Relaxed point defects in CaB2C2 (I4/mcm)

Each is one defect in a periodic cell, named by the atoms that it adds and removes. Nearby atoms may have rearranged, and its site needn't be the most stable one. Unless it was free, the lattice is the bulk crystal's, which may come from another functional.

One interstitial C atom (B32C33Ca16, charge +3, atomic moments summing to 0.6 μB), relaxed in r2SCAN+rVV10:
81
Lattice="5.3434 5.3434 -7.3324 5.3434 5.3434 7.3324 5.3434 -5.3434 -7.3324" pbc="T T T"
Ca 10.663 -0.003 -12.813
B 8.761 -0.726 -11.063
C 11.558 1.835 -11.067
C 8.89 0.857 -11.037
B 9.967 1.946 -11.02
Ca 8.056 -2.554 -9.211
Ca 8.046 2.469 -9.161
Ca 13.348 2.669 -9.179
C 8.811 4.521 -7.671
B 6.045 -3.422 -7.509
B 9.937 3.375 -7.507
C 6.21 -1.868 -7.355
C 9.796 1.819 -7.358
C 11.495 3.537 -7.363
C 8.869 -0.861 -7.303
B 7.276 -0.764 -7.321
B 8.729 0.72 -7.303
C 7.139 0.817 -7.293
B 6.041 1.88 -7.27
B 11.401 1.935 -7.347
B 7.18 4.497 -7.325
C 14.179 4.47 -7.313
B 12.594 4.607 -7.33
C 6.13 3.453 -7.203
Ca 5.311 -0.02 -5.506
Ca 10.653 0.032 -5.54
Ca 8.017 2.653 -5.473
Ca 10.696 5.376 -5.504
B 6.094 -1.925 -3.727
C 4.482 -1.81 -3.663
C 7.173 -0.843 -3.727
B 8.763 -0.707 -3.692
B 7.286 0.753 -3.724
C 3.537 0.867 -3.682
C 8.874 0.876 -3.708
C 6.213 1.837 -3.696
C 11.548 1.818 -3.667
B 4.629 1.965 -3.722
B 9.955 1.955 -3.688
B 6.102 3.431 -3.693
B 11.428 3.427 -3.729
C 4.498 3.536 -3.707
C 9.845 3.543 -3.722
C 7.183 4.52 -3.679
C 12.508 4.511 -3.735
B 8.776 4.636 -3.696
B 7.301 6.107 -3.699
B 12.649 6.099 -3.695
C 8.916 6.24 -3.704
B 10.002 7.333 -3.688
C 11.606 7.229 -3.638
B 3.479 -0.688 -3.51
Ca 5.46 0.052 -1.879
Ca 8.005 2.699 -1.861
Ca 5.367 5.334 -1.86
Ca 10.477 0.039 -1.843
Ca 10.688 5.338 -1.845
C 2.3 -0.36 -1.41
C 1.847 0.795 -0.351
B 3.444 0.774 -0.153
C 4.493 1.828 -0.058
B 8.732 0.716 0.024
C 7.15 0.854 0.028
C 9.828 1.786 -0.023
B 6.089 1.941 0.014
B 4.61 3.418 0.015
B 9.95 3.389 -0.009
C 8.868 4.471 -0.024
B 7.27 4.602 -0.001
B 8.728 6.057 -0.028
C 7.135 6.193 -0.029
C 9.799 7.131 0.013
C 6.195 3.524 0.062
B 9.894 8.715 0.056
Ca 2.705 2.685 1.837
Ca 8.043 2.654 1.788
Ca 7.989 7.985 1.819
C 4.545 3.59 3.707
B 7.324 6.158 3.816
B 6.099 3.431 3.974
C 7.268 4.607 4.476

One interstitial Ca atom (B32C32Ca17, charge +2), relaxed in r2SCAN+rVV10:
81
Lattice="5.3434 5.3434 -7.3324 5.3434 5.3434 7.3324 5.3434 -5.3434 -7.3324" pbc="T T T"
Ca 10.637 0.004 -12.787
B 8.75 -0.738 -11.013
C 8.869 0.848 -11.005
C 11.534 1.824 -10.984
B 9.95 1.928 -10.992
Ca 8.012 -2.462 -9.169
Ca 8.011 2.462 -9.168
B 6.083 -3.416 -7.284
C 6.203 -1.826 -7.342
C 8.869 -0.849 -7.331
B 7.273 -0.739 -7.323
B 8.75 0.738 -7.323
C 7.155 0.848 -7.326
C 9.82 1.825 -7.343
B 6.074 1.927 -7.34
B 11.417 1.935 -7.349
B 9.941 3.415 -7.282
C 6.2 3.528 -7.334
C 11.534 3.527 -7.347
C 14.208 4.49 -7.334
B 12.619 4.603 -7.329
C 8.863 4.496 -7.081
B 7.249 4.577 -7.054
Ca 8.006 -2.627 -5.454
Ca 5.385 0.002 -5.548
Ca 10.637 -0.005 -5.549
Ca 8.019 2.625 -5.454
Ca 13.363 2.717 -5.55
Ca 10.73 5.342 -5.455
B 3.431 -0.766 -3.945
C 3.519 0.847 -3.922
B 6.081 -1.936 -3.658
C 4.479 -1.814 -3.66
C 7.158 -0.853 -3.674
B 8.747 -0.739 -3.673
B 7.276 0.739 -3.675
C 8.864 0.853 -3.67
C 6.19 1.815 -3.656
C 11.543 1.814 -3.67
B 4.597 1.928 -3.721
B 9.942 1.935 -3.661
B 6.074 3.407 -3.655
B 11.417 3.415 -3.665
C 4.477 3.518 -3.661
C 9.834 3.519 -3.652
C 7.153 4.492 -3.672
C 12.499 4.495 -3.678
B 8.748 4.609 -3.674
B 7.276 6.078 -3.673
B 12.617 6.081 -3.68
C 8.87 6.195 -3.666
C 11.547 7.168 -3.662
B 9.95 7.279 -3.651
Ca 2.659 -0.001 -1.835
Ca 5.538 0 -1.837
Ca 10.484 0 -1.836
Ca 8.012 2.69 -1.837
Ca 5.352 5.343 -1.836
Ca 10.671 5.343 -1.836
Ca 8.011 7.995 -1.835
B 8.748 0.739 0.001
C 7.159 0.852 0.002
C 4.48 1.814 -0.012
C 9.833 1.815 -0.022
B 6.082 1.935 -0.014
B 4.606 3.415 -0.012
B 9.95 3.407 -0.02
C 6.191 3.518 -0.021
C 8.87 4.491 -0.006
B 7.276 4.608 -0.001
B 8.748 6.077 0
C 7.153 6.194 0
C 9.833 7.167 -0.022
B 9.942 8.751 -0.012
C 1.818 0.847 0.257
B 3.431 0.765 0.276
Ca 8.007 2.626 1.782
C 7.161 4.496 3.405
B 7.249 6.108 3.383
B 6.083 3.415 3.612
C 4.489 3.528 3.683

One interstitial B atom (B33C32Ca16, charge +3), loosely relaxed in r2SCAN+rVV10:
81
Lattice="5.3434 5.3434 -7.3324 5.3434 5.3434 7.3324 5.3434 -5.3434 -7.3324" pbc="T T T"
C 8.875 0.841 -11.057
C 11.542 1.814 -11.067
B 8.742 -0.742 -11.039
B 9.955 1.921 -11.043
Ca 8.015 -2.489 -9.166
Ca 8.015 2.487 -9.171
C 8.836 4.521 -7.809
B 6.069 -3.402 -7.504
B 9.955 3.402 -7.514
B 7.236 4.569 -7.525
C 6.215 -1.842 -7.34
C 8.875 -0.841 -7.28
B 7.282 -0.74 -7.295
B 8.741 0.742 -7.298
C 7.149 0.842 -7.279
C 9.807 1.844 -7.343
B 6.069 1.922 -7.292
B 11.409 1.945 -7.318
C 6.188 3.515 -7.312
C 11.52 3.545 -7.339
C 14.202 4.482 -7.291
B 12.617 4.613 -7.301
Ca 5.34 -0.016 -5.504
Ca 10.69 0.018 -5.501
Ca 7.994 2.678 -5.493
Ca 13.332 2.663 -5.512
Ca 5.347 5.328 -5.501
Ca 10.683 5.36 -5.501
B 6.09 -1.943 -3.712
C 4.493 -1.829 -3.693
C 7.165 -0.861 -3.715
B 8.75 -0.731 -3.698
B 7.273 0.73 -3.704
C 8.859 0.86 -3.713
C 6.177 1.798 -3.667
C 11.533 1.828 -3.692
B 9.934 1.941 -3.709
B 6.065 3.398 -3.684
B 11.413 3.421 -3.714
C 4.463 3.498 -3.661
C 9.825 3.528 -3.73
C 7.147 4.484 -3.679
C 12.494 4.5 -3.725
B 8.749 4.606 -3.683
B 7.274 6.077 -3.688
B 12.627 6.084 -3.708
C 8.875 6.199 -3.676
C 11.559 7.184 -3.662
B 9.957 7.286 -3.684
B 3.443 -0.778 -3.478
B 4.612 1.939 -3.487
C 3.491 0.822 -3.195
B 2.679 -0.002 -1.835
Ca 5.524 0.002 -1.837
Ca 10.497 -0.001 -1.838
Ca 8.013 2.686 -1.837
Ca 5.344 5.343 -1.838
Ca 10.671 5.343 -1.837
Ca 8.014 8 -1.837
C 1.843 0.823 -0.466
B 3.442 0.777 -0.192
B 8.75 0.73 0.027
C 7.165 0.862 0.043
C 4.492 1.829 0.019
C 9.846 1.799 -0.012
B 6.089 1.942 0.04
B 4.611 3.423 0.04
B 9.956 3.399 0.011
C 8.875 4.486 0.002
B 7.275 4.608 0.016
B 8.749 6.079 0.012
C 7.147 6.202 0.005
B 9.934 8.744 0.036
C 6.199 3.529 0.065
C 9.825 7.158 0.059
Ca 2.681 2.665 1.84
Ca 8.024 2.675 1.82
C 4.502 3.542 3.672
B 6.068 3.401 3.836
B 7.234 6.116 3.855
C 7.187 4.518 4.129

C in place of one Ca atom (B32C33Ca15, charge +2), loosely relaxed in r2SCAN+rVV10:
80
Lattice="5.3434 5.3434 -7.3324 5.3434 5.3434 7.3324 5.3434 -5.3434 -7.3324" pbc="T T T"
C 11.368 1.634 -11.738
B 8.745 -0.739 -10.991
B 9.79 1.939 -11.048
C 8.814 0.842 -10.861
Ca 7.997 2.655 -9.129
C 8.897 -0.876 -7.37
B 7.312 -0.731 -7.366
B 6.106 1.922 -7.37
C 6.224 3.498 -7.383
C 11.58 3.515 -7.35
C 8.891 4.465 -7.36
C 14.255 4.46 -7.381
B 12.667 4.594 -7.366
B 6.272 -3.395 -7.266
C 6.23 -1.844 -7.327
B 8.783 0.722 -7.331
C 7.184 0.831 -7.336
C 9.865 1.802 -7.305
B 11.46 1.913 -7.344
B 9.976 3.385 -7.318
B 7.29 4.594 -7.341
C 5.43 -3.747 -5.621
Ca 5.336 0.097 -5.513
Ca 7.979 2.683 -5.507
Ca 10.688 5.325 -5.5
B 5.971 -1.887 -3.86
B 7.244 5.949 -3.93
C 4.457 -1.857 -3.678
C 7.135 -0.953 -3.745
B 8.731 -0.766 -3.688
B 7.258 0.708 -3.668
C 3.503 0.825 -3.659
C 6.175 1.779 -3.656
C 11.508 1.803 -3.688
B 9.912 1.915 -3.657
B 6.023 3.391 -3.674
B 11.403 3.391 -3.685
C 9.793 3.517 -3.656
C 12.486 4.468 -3.658
C 8.792 6.208 -3.729
B 9.903 7.263 -3.692
B 3.37 -0.738 -3.634
C 8.832 0.818 -3.632
B 4.579 1.919 -3.635
C 4.463 3.496 -3.618
C 7.115 4.459 -3.62
B 8.704 4.598 -3.638
B 12.572 6.056 -3.575
C 11.492 7.134 -3.632
Ca 2.681 2.664 -1.875
Ca 7.951 2.665 -1.873
Ca 5.378 -0.033 -1.833
Ca 5.337 5.286 -1.839
Ca 10.66 5.312 -1.84
Ca 8.074 8.01 -1.791
B 3.47 0.706 -0.097
C 1.884 0.836 -0.118
C 4.538 1.79 -0.042
B 6.126 1.921 0.019
B 4.634 3.387 -0.048
C 6.222 3.507 -0.001
B 7.3 4.578 0.011
B 8.773 6.054 -0.015
C 7.196 6.163 -0.039
C 9.853 7.13 -0.02
B 10.004 8.738 0.008
C 7.229 0.862 0.057
C 8.896 4.407 0.054
B 8.78 0.61 0.237
B 10.035 3.429 0.169
C 9.941 1.711 0.643
Ca 2.792 2.688 1.777
Ca 5.339 5.333 1.829
Ca 8.054 8.03 1.837
Ca 7.894 2.683 1.892
B 6.051 3.387 3.713
C 4.462 3.507 3.671
C 7.13 4.467 3.695
B 7.247 6.067 3.666
Ca 5.347 5.291 5.505

C in place of one Ca atom (B32C33Ca15, charge -2), loosely relaxed in r2SCAN+rVV10:
80
Lattice="5.3434 5.3434 -7.3324 5.3434 5.3434 7.3324 5.3434 -5.3434 -7.3324" pbc="T T T"
B 9.974 1.898 -10.973
B 8.791 -0.731 -10.931
C 8.873 0.85 -10.858
C 11.555 1.818 -10.927
Ca 8.023 -2.662 -9.13
Ca 8.033 2.684 -9.147
C 14.192 4.564 -7.988
C 6.193 3.555 -7.369
B 6.09 -3.426 -7.327
C 6.21 -1.808 -7.326
C 8.879 -0.828 -7.304
B 7.275 -0.718 -7.309
B 8.762 0.762 -7.311
C 7.15 0.875 -7.304
C 9.847 1.836 -7.3
B 11.446 1.936 -7.305
B 6.07 1.978 -7.327
B 9.968 3.43 -7.304
C 11.578 3.529 -7.305
C 8.889 4.503 -7.326
B 7.265 4.635 -7.319
B 12.619 4.644 -7.313
C 14.266 4.591 -6.561
Ca 7.966 -2.716 -5.512
Ca 5.35 0.006 -5.484
Ca 7.973 2.734 -5.492
Ca 10.72 5.353 -5.486
B 6.104 -1.944 -3.656
C 4.505 -1.837 -3.666
C 7.177 -0.856 -3.711
B 3.433 -0.757 -3.664
B 8.77 -0.747 -3.717
B 7.291 0.74 -3.702
C 8.885 0.849 -3.727
C 6.215 1.819 -3.657
C 11.561 1.814 -3.685
B 9.961 1.926 -3.687
B 11.448 3.413 -3.657
C 9.852 3.515 -3.655
B 7.26 6.055 -3.68
C 8.877 6.184 -3.689
C 11.553 7.153 -3.678
B 9.957 7.266 -3.708
C 3.544 0.836 -3.649
B 4.619 1.933 -3.601
B 6.075 3.427 -3.64
C 7.181 4.48 -3.595
C 12.524 4.485 -3.615
B 8.762 4.59 -3.641
B 12.642 6.081 -3.606
C 4.501 3.503 -3.516
Ca 5.371 5.352 -1.862
Ca 8.052 7.952 -1.893
Ca 5.375 0.011 -1.823
Ca 8.019 2.649 -1.825
Ca 10.68 5.361 -1.82
C 1.838 0.865 -0.06
B 3.421 0.757 -0.018
B 8.77 0.776 0.031
C 7.153 0.884 0.028
C 4.494 1.834 0.016
C 9.861 1.83 -0.035
B 6.093 1.946 0.029
B 4.61 3.43 0.02
B 9.962 3.423 -0.002
C 6.213 3.537 0.028
C 8.885 4.503 0.022
B 7.292 4.602 0.024
B 8.755 6.115 0.028
C 7.169 6.199 0.033
C 9.807 7.211 0.035
B 9.938 8.834 0.06
Ca 5.369 5.342 1.823
Ca 8.066 2.605 1.851
Ca 8.068 7.988 1.934
B 6.096 3.401 3.633
C 4.504 3.513 3.588
C 7.179 4.478 3.652
B 7.296 6.074 3.666
Ca 5.421 5.354 5.459

C in place of one Ca atom (B32C33Ca15, charge -4), relaxed in r2SCAN+rVV10:
80
Lattice="5.3434 5.3434 -7.3324 5.3434 5.3434 7.3324 5.3434 -5.3434 -7.3324" pbc="T T T"
B 9.974 1.899 -10.958
B 8.79 -0.735 -10.934
C 11.556 1.815 -10.935
C 8.874 0.847 -10.848
Ca 8.028 -2.657 -9.129
Ca 8.014 2.684 -9.136
C 14.144 4.58 -8.068
C 6.179 3.573 -7.368
B 6.093 -3.409 -7.341
C 6.229 -1.792 -7.329
C 8.882 -0.828 -7.303
B 7.275 -0.71 -7.311
B 8.754 0.764 -7.307
C 7.134 0.888 -7.316
C 9.823 1.822 -7.296
B 11.439 1.938 -7.298
B 6.05 1.992 -7.336
B 9.973 3.419 -7.299
C 11.567 3.496 -7.288
C 8.887 4.498 -7.32
B 7.261 4.638 -7.323
B 12.686 4.602 -7.297
C 14.207 4.618 -6.54
Ca 5.338 0.01 -5.501
Ca 7.976 2.725 -5.499
Ca 10.742 5.342 -5.511
B 6.102 -1.944 -3.663
C 4.508 -1.836 -3.664
C 7.176 -0.856 -3.726
B 3.432 -0.756 -3.664
B 8.77 -0.749 -3.721
B 7.294 0.738 -3.715
C 8.885 0.845 -3.736
C 6.214 1.815 -3.66
C 11.557 1.812 -3.678
B 9.962 1.923 -3.691
B 11.445 3.414 -3.652
C 9.852 3.517 -3.668
B 7.266 6.055 -3.67
C 8.879 6.183 -3.691
C 11.556 7.155 -3.667
B 9.956 7.266 -3.712
C 3.548 0.833 -3.642
B 4.619 1.929 -3.594
B 6.081 3.423 -3.62
C 7.182 4.478 -3.584
C 12.52 4.486 -3.598
B 8.763 4.588 -3.641
B 12.645 6.082 -3.587
C 4.503 3.503 -3.51
Ca 8.01 7.975 -1.856
Ca 5.414 -0.006 -1.787
Ca 8.042 2.634 -1.805
Ca 5.374 5.344 -1.845
Ca 10.687 5.354 -1.808
C 1.848 0.879 -0.06
C 9.877 1.852 -0.08
B 8.807 0.719 0.024
B 3.424 0.758 -0.016
C 7.162 0.882 0.023
C 4.499 1.835 0.015
B 6.108 1.937 0.026
B 4.616 3.433 0.02
B 9.965 3.407 -0.024
C 6.215 3.537 0.024
C 8.886 4.502 0.02
B 7.297 4.603 0.025
B 8.755 6.116 0.032
C 7.168 6.197 0.032
C 9.794 7.229 0.038
B 9.891 8.892 0.066
Ca 2.645 2.634 1.814
Ca 8.106 2.564 1.817
Ca 5.362 5.344 1.82
Ca 8.037 8.013 1.902
B 6.098 3.4 3.632
C 4.507 3.511 3.579
C 7.18 4.483 3.651
B 7.296 6.073 3.669
Ca 5.413 5.366 5.507

C in place of one Ca atom (B32C33Ca15, charge +1, atomic moments summing to 0.6 μB), relaxed in r2SCAN+rVV10:
80
Lattice="5.3434 5.3434 -7.3324 5.3434 5.3434 7.3324 5.3434 -5.3434 -7.3324" pbc="T T T"
C 11.347 1.652 -11.717
B 9.827 1.901 -11.059
B 8.738 -0.746 -10.984
C 8.806 0.83 -10.864
Ca 8.012 2.645 -9.143
C 8.89 -0.876 -7.363
B 7.299 -0.735 -7.361
B 6.105 1.924 -7.374
C 6.225 3.498 -7.396
C 8.905 4.453 -7.373
B 7.302 4.583 -7.37
B 12.668 4.596 -7.354
C 6.223 -1.828 -7.35
B 8.781 0.722 -7.325
C 7.185 0.838 -7.332
C 9.866 1.795 -7.297
B 11.462 1.909 -7.336
B 9.982 3.378 -7.319
C 11.585 3.509 -7.337
C 14.257 4.476 -7.349
B 6.278 -3.412 -7.194
C 5.611 -3.657 -5.743
Ca 5.336 0.084 -5.523
Ca 7.974 2.69 -5.511
Ca 10.681 5.324 -5.504
B 5.987 -1.91 -3.876
B 7.226 5.974 -3.92
C 4.463 -1.872 -3.686
C 7.132 -0.938 -3.743
B 8.728 -0.764 -3.682
B 7.253 0.709 -3.663
C 3.504 0.817 -3.664
C 6.173 1.783 -3.652
C 11.507 1.798 -3.683
B 9.911 1.913 -3.656
B 6.02 3.395 -3.666
B 11.396 3.389 -3.689
C 9.788 3.516 -3.659
C 12.476 4.465 -3.671
C 8.787 6.207 -3.719
B 9.897 7.262 -3.688
B 3.377 -0.753 -3.64
C 8.832 0.821 -3.627
B 4.576 1.912 -3.628
C 4.457 3.489 -3.598
C 7.109 4.469 -3.616
B 8.697 4.6 -3.634
B 12.569 6.055 -3.591
C 11.486 7.133 -3.637
Ca 2.661 2.659 -1.853
Ca 7.954 2.667 -1.862
Ca 5.376 -0.049 -1.833
Ca 5.324 5.29 -1.849
Ca 10.663 5.309 -1.838
Ca 8.07 8.016 -1.789
C 1.898 0.809 -0.155
B 3.471 0.698 -0.097
C 4.533 1.79 -0.04
B 6.12 1.918 0.019
B 4.626 3.387 -0.04
C 6.217 3.506 0.005
C 8.893 4.417 0.037
B 7.297 4.576 0.005
B 8.778 6.052 -0.023
C 7.195 6.163 -0.043
C 9.852 7.136 -0.023
B 10.003 8.75 0.013
C 7.222 0.857 0.053
B 10.015 3.398 0.155
B 8.786 0.647 0.27
C 9.903 1.753 0.636
Ca 2.761 2.69 1.785
Ca 5.341 5.33 1.83
Ca 8.059 8.026 1.839
Ca 7.902 2.684 1.894
B 6.047 3.387 3.716
C 4.458 3.508 3.677
C 7.131 4.462 3.695
B 7.247 6.06 3.671
Ca 5.343 5.304 5.531

C in place of one Ca atom (B32C33Ca15, charge -1, atomic moments summing to 0.5 μB), relaxed in r2SCAN+rVV10:
80
Lattice="5.3434 5.3434 -7.3324 5.3434 5.3434 7.3324 5.3434 -5.3434 -7.3324" pbc="T T T"
B 9.975 1.901 -10.971
B 8.791 -0.729 -10.94
C 8.877 0.847 -10.865
C 11.555 1.818 -10.94
Ca 8.027 2.683 -9.156
Ca 8.02 -2.66 -9.138
C 14.189 4.569 -7.967
C 6.195 3.556 -7.362
B 6.094 -3.423 -7.331
C 6.212 -1.813 -7.317
C 8.876 -0.833 -7.307
B 7.283 -0.721 -7.305
B 8.76 0.758 -7.309
C 7.155 0.876 -7.308
C 9.848 1.834 -7.306
B 11.441 1.93 -7.31
B 6.075 1.972 -7.334
B 9.959 3.422 -7.303
C 11.571 3.525 -7.306
C 8.885 4.501 -7.321
B 7.268 4.643 -7.325
B 12.59 4.639 -7.306
C 14.254 4.587 -6.575
Ca 5.343 0.009 -5.483
Ca 7.983 2.722 -5.482
Ca 10.702 5.345 -5.464
B 6.101 -1.947 -3.658
C 4.502 -1.833 -3.664
C 7.174 -0.856 -3.707
B 3.43 -0.753 -3.665
B 8.768 -0.747 -3.714
B 7.292 0.738 -3.695
C 8.888 0.848 -3.717
C 11.561 1.814 -3.676
B 9.961 1.929 -3.687
C 9.849 3.518 -3.655
B 7.259 6.053 -3.681
C 8.879 6.186 -3.695
C 11.555 7.152 -3.68
B 9.958 7.268 -3.714
C 3.546 0.838 -3.64
C 6.216 1.816 -3.649
B 4.62 1.936 -3.592
B 6.074 3.426 -3.63
B 11.445 3.411 -3.65
C 7.178 4.482 -3.605
C 12.519 4.486 -3.618
B 8.758 4.594 -3.643
B 12.644 6.079 -3.607
C 4.502 3.505 -3.518
Ca 5.377 5.346 -1.869
Ca 8.037 7.955 -1.907
Ca 5.367 -0.005 -1.841
Ca 8.021 2.673 -1.844
Ca 10.686 5.356 -1.823
C 1.842 0.867 -0.062
B 3.424 0.751 -0.022
B 8.768 0.811 0.029
C 7.169 0.872 0.034
C 4.504 1.831 0.009
C 9.86 1.838 -0.031
B 6.089 1.95 0.026
B 4.615 3.426 0.017
B 9.969 3.434 -0.005
C 6.218 3.532 0.027
C 8.889 4.506 0.015
B 7.295 4.605 0.02
B 8.757 6.113 0.029
C 7.172 6.199 0.029
C 9.808 7.209 0.032
B 9.971 8.811 0.068
Ca 2.639 2.63 1.828
Ca 5.363 5.341 1.825
Ca 8.071 2.63 1.869
Ca 8.059 7.979 1.95
B 6.095 3.399 3.635
C 4.503 3.515 3.598
C 7.176 4.48 3.655
B 7.297 6.074 3.671
Ca 5.427 5.359 5.443

C in place of one Ca atom (B32C33Ca15, charge -3, atomic moments summing to 0.6 μB), loosely relaxed in r2SCAN+rVV10:
80
Lattice="5.3434 5.3434 -7.3324 5.3434 5.3434 7.3324 5.3434 -5.3434 -7.3324" pbc="T T T"
B 9.973 1.9 -10.97
B 8.79 -0.733 -10.933
C 8.874 0.849 -10.852
C 11.555 1.815 -10.927
Ca 8.029 2.69 -9.138
C 14.169 4.569 -8.032
C 6.189 3.562 -7.37
B 6.089 -3.421 -7.331
C 6.218 -1.804 -7.328
C 8.878 -0.828 -7.301
B 7.273 -0.716 -7.308
B 8.762 0.763 -7.308
C 7.145 0.88 -7.309
C 9.839 1.831 -7.296
B 11.445 1.939 -7.301
B 6.063 1.983 -7.332
B 9.972 3.427 -7.302
C 11.573 3.514 -7.295
C 8.887 4.502 -7.324
B 7.262 4.637 -7.316
B 12.659 4.621 -7.302
C 14.235 4.599 -6.554
Ca 5.344 0.009 -5.495
Ca 7.972 2.733 -5.497
Ca 10.735 5.346 -5.501
B 6.103 -1.945 -3.657
C 4.507 -1.835 -3.667
C 7.174 -0.855 -3.723
B 3.431 -0.757 -3.666
B 8.768 -0.749 -3.72
B 7.293 0.741 -3.709
C 8.886 0.846 -3.735
C 6.214 1.817 -3.658
C 11.558 1.813 -3.684
B 9.961 1.925 -3.688
B 11.447 3.413 -3.655
C 9.853 3.517 -3.661
B 7.264 6.055 -3.677
C 8.879 6.182 -3.689
C 11.553 7.153 -3.672
B 9.955 7.267 -3.71
C 3.547 0.835 -3.648
B 4.618 1.932 -3.597
B 6.078 3.425 -3.635
C 7.182 4.479 -3.584
C 12.522 4.487 -3.604
B 8.762 4.588 -3.638
B 12.644 6.082 -3.599
C 4.502 3.505 -3.51
Ca 5.372 5.347 -1.85
Ca 8.033 7.969 -1.875
Ca 5.393 -0.002 -1.803
Ca 8.033 2.639 -1.815
Ca 2.68 2.681 -1.797
Ca 10.683 5.356 -1.812
C 1.843 0.873 -0.062
C 9.866 1.841 -0.056
B 8.786 0.746 0.021
B 3.423 0.759 -0.015
C 7.158 0.883 0.024
C 4.496 1.836 0.019
B 6.1 1.941 0.028
B 4.613 3.433 0.019
B 9.963 3.416 -0.012
C 6.214 3.536 0.028
C 8.885 4.502 0.023
B 7.293 4.603 0.027
B 8.757 6.116 0.031
C 7.17 6.198 0.033
C 9.802 7.221 0.033
B 9.915 8.863 0.061
Ca 2.622 2.622 1.817
Ca 8.083 2.589 1.837
Ca 5.372 5.345 1.82
Ca 8.053 8.003 1.917
B 6.097 3.401 3.634
C 4.505 3.513 3.578
C 7.178 4.481 3.65
B 7.297 6.074 3.664
Ca 5.415 5.358 5.486

Ca in place of one C atom (B32C31Ca17, charge +2), loosely relaxed in r2SCAN+rVV10:
80
Lattice="5.3434 5.3434 -7.3324 5.3434 5.3434 7.3324 5.3434 -5.3434 -7.3324" pbc="T T T"
B 8.763 -0.74 -11.03
C 8.865 0.844 -10.994
C 11.535 1.812 -11.006
B 9.947 1.929 -10.996
Ca 8.024 2.702 -9.17
B 7.445 -0.566 -7.755
C 14.166 4.434 -7.378
B 12.569 4.557 -7.369
C 8.918 -0.85 -7.345
B 8.748 0.731 -7.306
C 7.157 0.896 -7.326
C 9.818 1.817 -7.343
B 11.435 1.897 -7.329
B 6.093 1.978 -7.297
B 9.91 3.418 -7.331
C 11.505 3.484 -7.336
C 6.177 3.569 -7.294
C 8.826 4.541 -7.33
B 7.246 4.661 -7.311
B 5.874 -3.476 -6.937
Ca 8.011 -2.609 -5.5
Ca 5.411 -0.005 -5.49
Ca 8.022 2.685 -5.486
Ca 10.661 5.37 -5.529
Ca 5.328 5.24 -5.417
B 11.449 3.43 -3.906
C 11.546 1.831 -3.766
C 9.844 3.528 -3.756
B 6.076 -1.94 -3.681
C 4.482 -1.828 -3.671
C 7.155 -0.859 -3.678
B 3.414 -0.737 -3.674
B 8.746 -0.735 -3.657
B 7.284 0.732 -3.653
C 3.547 0.849 -3.695
C 6.216 1.819 -3.682
B 4.635 1.923 -3.721
B 9.94 1.922 -3.702
B 6.104 3.404 -3.651
C 4.508 3.523 -3.692
C 12.509 4.488 -3.741
B 8.769 4.621 -3.67
B 7.278 6.084 -3.671
B 12.624 6.088 -3.693
C 8.872 6.214 -3.694
C 11.544 7.18 -3.701
B 9.936 7.304 -3.73
C 8.868 0.847 -3.616
C 7.178 4.493 -3.625
Ca 3.014 2.689 -1.874
Ca 10.694 5.702 -1.875
Ca 5.322 -0.018 -1.849
Ca 7.946 2.645 -1.82
Ca 5.374 5.35 -1.83
Ca 7.997 7.996 -1.849
Ca 11.068 3.052 -1.629
B 8.646 0.632 0.048
B 3.375 0.792 0.049
C 7.097 0.8 -0.041
B 6.066 1.914 0.009
B 4.65 3.423 0.027
C 6.242 3.506 0.017
B 7.33 4.57 0.023
C 7.203 6.154 0.02
B 9.931 8.743 0.014
C 1.749 0.977 0.071
C 4.481 1.843 0.053
C 8.986 4.419 0.083
B 8.802 6.042 0.061
C 9.852 7.155 0.052
C 9.719 1.707 0.278
B 9.887 3.208 0.4
Ca 5.359 5.348 1.84
Ca 8.043 7.992 1.802
Ca 7.915 2.653 1.911
B 6.077 3.43 3.672
C 4.487 3.536 3.65
C 7.159 4.508 3.694
B 7.294 6.094 3.654
Ca 5.322 5.258 5.504

Ca in place of one C atom (B32C31Ca17, charge +4), relaxed in r2SCAN+rVV10:
80
Lattice="5.3434 5.3434 -7.3324 5.3434 5.3434 7.3324 5.3434 -5.3434 -7.3324" pbc="T T T"
B 8.763 -0.735 -10.969
C 8.865 0.847 -10.954
C 11.537 1.818 -11.023
B 9.949 1.934 -11.002
Ca 8.028 2.731 -9.2
Ca 13.334 2.666 -9.192
C 8.939 -0.886 -7.376
B 7.527 -0.493 -7.383
B 8.756 0.735 -7.379
C 7.125 0.913 -7.378
C 14.171 4.447 -7.365
B 12.574 4.561 -7.365
C 9.813 1.807 -7.345
B 11.435 1.897 -7.327
B 6.061 2.001 -7.316
B 9.911 3.415 -7.326
C 11.502 3.482 -7.326
C 6.173 3.567 -7.31
C 8.828 4.528 -7.32
B 7.256 4.65 -7.312
B 5.91 -3.509 -6.927
Ca 8.031 -2.65 -5.474
Ca 5.365 0.008 -5.469
Ca 8.018 2.703 -5.476
Ca 10.677 5.366 -5.531
Ca 5.308 5.232 -5.409
B 11.451 3.437 -3.85
B 6.075 -1.941 -3.706
C 4.483 -1.825 -3.694
C 7.161 -0.85 -3.706
B 3.413 -0.738 -3.693
B 8.746 -0.734 -3.679
B 7.282 0.732 -3.679
C 3.551 0.848 -3.712
C 6.217 1.82 -3.71
C 11.555 1.837 -3.712
B 4.641 1.923 -3.734
B 9.941 1.925 -3.699
B 6.099 3.403 -3.664
C 4.505 3.522 -3.677
C 9.847 3.539 -3.708
B 8.758 4.628 -3.676
B 7.277 6.085 -3.689
C 8.869 6.219 -3.716
C 11.542 7.184 -3.691
B 9.937 7.313 -3.745
C 8.876 0.857 -3.634
C 7.174 4.495 -3.642
C 12.505 4.494 -3.625
B 12.627 6.095 -3.642
Ca 5.336 -0.028 -1.858
Ca 3.008 2.588 -1.938
Ca 5.4 5.354 -1.862
Ca 10.603 5.693 -1.947
Ca 7.909 2.644 -1.836
Ca 11.03 3.027 -1.604
B 3.384 0.777 0.042
C 7.115 0.804 -0.034
C 4.491 1.827 0.009
B 6.077 1.906 -0.004
B 4.676 3.393 0.008
C 6.244 3.503 0.011
B 7.322 4.58 0.019
B 8.786 6.044 0.043
C 7.195 6.155 0.014
C 9.839 7.156 0.013
B 9.924 8.748 0.002
B 8.665 0.651 0.056
C 1.771 0.966 0.065
C 8.977 4.43 0.065
C 9.754 1.732 0.282
B 9.86 3.241 0.412
Ca 8.039 8.006 1.805
Ca 7.906 2.638 1.916
Ca 5.373 5.344 1.85
C 4.486 3.541 3.623
B 6.074 3.429 3.66
C 7.159 4.508 3.676
B 7.297 6.086 3.652
Ca 5.319 5.238 5.497
